Relaxed structures: Pnma YCuS2(100) on I4/mcm Ba3TiS5(001)

6 cells of YCuS2(100) on 2 of Ba3TiS5(001), with [010] along [110]; the film is strained by +1.1% and −4.3% in the plane and +2.3% along its normal. The learned potential PET-MAD placed the film on the substrate, for up to three pairs of terminations. DFT then relaxed up to 6 Å on each side of the interface, with the rest of the substrate held and the rest of the film rigid, and the same atoms of each slab alone.

The interface (36 Ba, 36 Cu, 132 S, 12 Ti and 36 Y atoms), relaxed in r2SCAN+rVV10:
252
Lattice="8.4275 8.4275 0 -8.4275 8.4275 0 0 0 56" pbc="T T F"
S 3.976 4.101 6.567
S 3.977 12.528 6.567
Ba -4.958 6.873 6.843
Ba 3.47 6.873 6.843
Ba 1.349 3.05 6.955
Ba 1.348 11.477 6.955
S 1.265 5.568 8.748
S -5.768 9.343 8.707
S 2.66 9.343 8.707
S 1.265 13.995 8.748
S -1.123 2.8 8.894
S -1.123 11.228 8.894
S -2.869 7.115 8.958
S 5.559 7.115 8.958
Ti 0.04 4.239 10.134
Ti -4.267 8.4 10.14
Ti 4.16 8.4 10.14
Ti 0.041 12.666 10.134
Ba -4.102 4.189 10.158
Ba -4.102 12.616 10.158
Ba -0.039 8.429 10.447
Ba 8.389 8.429 10.447
S 1.359 3.022 11.501
S -3.065 9.736 11.499
S 5.363 9.736 11.499
S 1.359 11.449 11.501
S -1.237 5.414 11.57
S -5.434 7.146 11.581
S 2.994 7.146 11.581
S -1.237 13.841 11.57
S 0 0 13.635
Ba -1.36 2.854 13.635
S -4.214 4.214 13.635
S 4.214 4.214 13.635
Ba 1.36 5.574 13.635
Ba -2.854 7.067 13.635
Ba 5.574 7.067 13.635
S 0 8.427 13.635
Ba -5.574 9.787 13.635
Ba 2.854 9.787 13.635
Ba -1.36 11.281 13.635
Ba 1.36 14.001 13.635
S 1.257 2.957 15.742
S -1.257 5.47 15.742
S -5.47 7.171 15.742
S 2.957 7.171 15.742
S -2.957 9.684 15.742
S 5.47 9.684 15.742
S 1.257 11.385 15.742
S -1.257 13.898 15.742
Ba 0 0 17.102
Ba -4.214 4.214 17.102
Ti 0 4.214 17.102
Ba 4.214 4.214 17.102
Ti -4.214 8.427 17.102
Ba 0 8.427 17.102
Ti 4.214 8.427 17.102
Ti 0 12.641 17.102
S -1.257 2.957 18.461
S 1.257 5.47 18.461
S -2.957 7.171 18.461
S 5.47 7.171 18.461
S -5.47 9.684 18.461
S 2.957 9.684 18.461
S -1.257 11.385 18.461
S 1.257 13.898 18.461
S 0 0 20.569
Ba 1.36 2.854 20.569
S -4.214 4.214 20.569
S 4.214 4.214 20.569
Ba -1.36 5.574 20.569
Ba -5.574 7.067 20.569
Ba 2.854 7.067 20.569
S 0 8.427 20.569
Ba -2.854 9.787 20.569
Ba 5.574 9.787 20.569
Ba 1.36 11.281 20.569
Ba -1.36 14.001 20.569
S -1.157 2.991 22.599
S -5.485 9.681 22.65
S 2.947 9.663 22.635
S 1.281 13.871 22.639
S 1.309 5.477 22.693
S 5.35 7.121 22.68
S -3.06 7.205 22.715
S -1.171 11.368 22.704
Ba -4.16 4.214 23.751
Ba -0.034 8.412 23.77
Ba 8.389 8.407 23.759
Ba -4.166 12.567 23.786
Ti 0.053 4.21 24.078
Ti 4.17 8.446 24.086
Ti 0.086 12.644 24.114
Ti -4.316 8.465 24.152
S 5.607 9.804 25.12
S -1.27 5.577 25.245
S -1.199 14.028 25.294
S -3.075 9.834 25.391
S 1.431 3.057 25.46
S -5.78 7.383 25.521
S 1.529 11.543 25.482
S 2.758 7.496 25.602
Ba 0.975 5.563 27.363
Ba 3.751 9.987 27.51
Ba 1 13.933 27.505
Ba -5.242 9.708 27.701
S 3.279 12.521 28.922
S 2.563 3.81 29.222
S -1.764 2.63 29.626
S -6.16 7.336 30.045
S -3.194 9.827 30.03
S 3.675 8.37 30.058
S -0.485 12.793 30.07
S 0.429 6.134 30.277
Cu -3.471 3.88 30.375
Y 0.421 3.497 30.955
Y 3.06 5.933 30.963
Y 1.978 13.194 31.088
Y -3.757 7.546 31.233
Y 6.006 9.016 31.219
Y -0.927 10.441 31.212
Cu -3.92 10.557 32.075
Cu -6.739 7.77 32.218
Cu 3.094 9.015 32.198
Cu -1.039 13.405 32.21
S -3.954 5.015 32.34
S 5.67 6.501 32.328
S 0.044 0.954 32.351
S 1.543 10.727 32.384
S 2.872 3.663 32.507
Cu 0.237 6.329 32.519
S -1.348 8.004 32.48
S -0.544 4.354 33.404
S 2.253 7.142 33.364
S -4.804 8.61 33.402
S 4.963 9.954 33.416
S -1.99 11.451 33.386
S 0.854 14.251 33.401
Cu 0.661 8.8 33.547
Cu -6.493 10.167 33.521
Cu 3.477 11.676 33.522
Cu -3.619 13.065 33.508
Cu -0.814 15.821 33.512
Cu -2.19 5.92 33.566
Y -0.994 1.987 34.712
Y 1.82 4.773 34.75
Y -5.177 6.17 34.72
Y 4.641 7.562 34.727
Y 0.442 11.81 34.724
Y -2.384 9.002 34.759
S 1.478 2.323 35.674
S 4.287 5.132 35.674
S -2.736 6.537 35.674
S 7.096 7.941 35.674
S 0.073 9.346 35.674
S 2.882 12.155 35.674
S -2.033 3.025 36.962
S 0.777 5.834 36.962
S -6.246 7.239 36.962
S 3.586 8.643 36.962
S -3.437 10.048 36.962
S -0.628 12.857 36.962
Y -1.68 5.478 37.91
Y 1.129 8.288 37.91
Y -5.894 9.692 37.91
Y 3.938 11.097 37.91
Y -3.085 12.501 37.91
Y -0.276 15.31 37.91
Cu -1.473 2.473 39.098
Cu 1.336 5.282 39.098
Cu -5.687 6.687 39.098
Cu 4.145 8.091 39.098
Cu -2.878 9.496 39.098
Cu -0.069 12.305 39.098
S 0.143 0.86 39.252
S 2.953 3.669 39.252
S -4.07 5.074 39.252
S 5.762 6.478 39.252
S -1.261 7.883 39.252
S 1.548 10.692 39.252
S -0.6 4.407 40.235
S 2.209 7.216 40.235
S -4.814 8.62 40.235
S 5.018 10.025 40.235
S -2.004 11.43 40.235
S 0.805 14.239 40.235
Cu 1.017 2.795 40.393
Cu 3.826 5.605 40.393
Cu -3.197 7.009 40.393
Cu 6.635 8.414 40.393
Cu -0.388 9.818 40.393
Cu 2.422 12.627 40.393
Y -2.991 4.003 41.576
Y -0.182 6.812 41.576
Y -7.205 8.217 41.576
Y 2.627 9.621 41.576
Y -4.396 11.026 41.576
Y -1.586 13.835 41.576
S 1.576 2.24 42.528
S 4.385 5.049 42.528
S -2.638 6.454 42.528
S 7.194 7.858 42.528
S 0.172 9.263 42.528
S 2.981 12.072 42.528
S -1.936 2.942 43.812
S 0.873 5.751 43.812
S -6.15 7.156 43.812
S 3.682 8.56 43.812
S -3.341 9.965 43.812
S -0.532 12.774 43.812
Y 0.511 3.304 44.757
Y 3.32 6.113 44.757
Y -3.703 7.517 44.757
Y 6.129 8.922 44.757
Y -0.893 10.327 44.757
Y 1.916 13.136 44.757
Cu -2.465 3.471 45.965
Cu 0.344 6.28 45.965
Cu -6.678 7.685 45.965
Cu 3.154 9.089 45.965
Cu -3.869 10.494 45.965
Cu -1.06 13.303 45.965
S 0.128 0.876 46.064
S 2.937 3.685 46.064
S -4.086 5.089 46.064
S 5.746 6.494 46.064
S -1.277 7.899 46.064
S 1.533 10.708 46.064
S -0.544 4.357 47.09
S 2.265 7.167 47.09
S -4.758 8.571 47.09
S 5.074 9.976 47.09
S -1.948 11.38 47.09
S 0.861 14.19 47.09
Cu -2.164 5.974 47.279
Cu 0.645 8.784 47.279
Cu -6.378 10.188 47.279
Cu 3.454 11.593 47.279
Cu -3.569 12.997 47.279
Cu -0.76 15.806 47.279
Y -0.842 1.845 48.334
Y 1.968 4.654 48.334
Y -5.055 6.058 48.334
Y 4.777 7.463 48.334
Y -2.246 8.867 48.334
Y 0.563 11.677 48.334
S 1.484 2.326 49.403
S 4.293 5.135 49.403
S -2.73 6.54 49.403
S 7.102 7.944 49.403
S 0.079 9.349 49.403
S 2.888 12.158 49.403

The strained slab of Pnma YCuS2(100) alone (36 Cu, 72 S and 36 Y atoms), relaxed in r2SCAN+rVV10:
144
Lattice="8.4275 8.4275 0 -8.4275 8.4275 0 0 0 33.6" pbc="T T F"
S -1.987 2.96 7.157
S 0.822 5.769 7.157
S -6.201 7.173 7.157
S 3.631 8.578 7.157
S -3.392 9.983 7.157
S -0.583 12.792 7.157
Y 0.342 3.439 8.213
Y 3.151 6.249 8.213
Y -3.872 7.653 8.213
Y 5.96 9.058 8.213
Y -1.063 10.462 8.213
Y 1.747 13.271 8.213
Cu -2.544 3.518 9.291
Cu 0.265 6.328 9.291
Cu -6.758 7.732 9.291
Cu 3.074 9.137 9.291
Cu -3.949 10.541 9.291
Cu -1.14 13.35 9.291
S 0.053 0.919 9.437
S 2.863 3.728 9.437
S -4.16 5.133 9.437
S 5.672 6.538 9.437
S -1.351 7.942 9.437
S 1.458 10.751 9.437
S -0.625 4.407 10.494
S 2.184 7.216 10.494
S -4.838 8.62 10.494
S 4.994 10.025 10.494
S -2.029 11.429 10.494
S 0.78 14.239 10.494
Cu -2.247 6.03 10.568
Cu 0.562 8.839 10.568
Cu -6.461 10.243 10.568
Cu 3.371 11.648 10.568
Cu -3.651 13.053 10.568
Cu -0.842 15.862 10.568
Y -0.997 1.969 11.79
Y 1.813 4.778 11.79
Y -5.21 6.183 11.79
Y 4.622 7.587 11.79
Y -2.401 8.992 11.79
Y 0.408 11.801 11.79
S 1.451 2.331 12.73
S 4.26 5.14 12.73
S -2.763 6.544 12.73
S 7.069 7.949 12.73
S 0.046 9.354 12.73
S 2.855 12.163 12.73
S -2.06 3.033 14.018
S 0.749 5.842 14.018
S -6.274 7.246 14.018
S 3.559 8.651 14.018
S -3.464 10.056 14.018
S -0.655 12.865 14.018
Y -1.707 5.486 14.966
Y 1.102 8.295 14.966
Y -5.921 9.7 14.966
Y 3.911 11.104 14.966
Y -3.112 12.509 14.966
Y -0.303 15.318 14.966
Cu -1.5 2.481 16.154
Cu 1.309 5.29 16.154
Cu -5.714 6.695 16.154
Cu 4.118 8.099 16.154
Cu -2.905 9.504 16.154
Cu -0.096 12.313 16.154
S 0.116 0.868 16.308
S 2.925 3.677 16.308
S -4.098 5.081 16.308
S 5.734 6.486 16.308
S -1.288 7.89 16.308
S 1.521 10.7 16.308
S -0.627 4.414 17.291
S 2.182 7.224 17.291
S -4.841 8.628 17.291
S 4.991 10.033 17.291
S -2.032 11.437 17.291
S 0.778 14.246 17.291
Cu 0.99 2.803 17.449
Cu 3.799 5.612 17.449
Cu -3.224 7.017 17.449
Cu 6.608 8.421 17.449
Cu -0.415 9.826 17.449
Cu 2.394 12.635 17.449
Y -3.018 4.011 18.632
Y -0.209 6.82 18.632
Y -7.232 8.225 18.632
Y 2.6 9.629 18.632
Y -4.423 11.034 18.632
Y -1.614 13.843 18.632
S 1.549 2.248 19.584
S 4.358 5.057 19.584
S -2.665 6.461 19.584
S 7.167 7.866 19.584
S 0.144 9.27 19.584
S 2.953 12.08 19.584
S -1.964 2.95 20.868
S 0.846 5.759 20.868
S -6.177 7.163 20.868
S 3.655 8.568 20.868
S -3.368 9.973 20.868
S -0.559 12.782 20.868
Y 0.484 3.311 21.813
Y 3.293 6.12 21.813
Y -3.73 7.525 21.813
Y 6.102 8.93 21.813
Y -0.921 10.334 21.813
Y 1.889 13.143 21.813
Cu -2.492 3.479 23.021
Cu 0.317 6.288 23.021
Cu -6.706 7.693 23.021
Cu 3.126 9.097 23.021
Cu -3.897 10.502 23.021
Cu -1.087 13.311 23.021
S 0.101 0.883 23.12
S 2.91 3.692 23.12
S -4.113 5.097 23.12
S 5.719 6.502 23.12
S -1.304 7.906 23.12
S 1.505 10.715 23.12
S -0.571 4.365 24.145
S 2.238 7.174 24.145
S -4.785 8.579 24.145
S 5.047 9.983 24.145
S -1.976 11.388 24.145
S 0.834 14.197 24.145
Cu -2.192 5.982 24.334
Cu 0.617 8.791 24.334
Cu -6.405 10.196 24.334
Cu 3.427 11.6 24.334
Cu -3.596 13.005 24.334
Cu -0.787 15.814 24.334
Y -0.869 1.852 25.39
Y 1.94 4.661 25.39
Y -5.082 6.066 25.39
Y 4.75 7.471 25.39
Y -2.273 8.875 25.39
Y 0.536 11.684 25.39
S 1.457 2.334 26.459
S 4.266 5.143 26.459
S -2.757 6.547 26.459
S 7.075 7.952 26.459
S 0.052 9.357 26.459
S 2.861 12.166 26.459
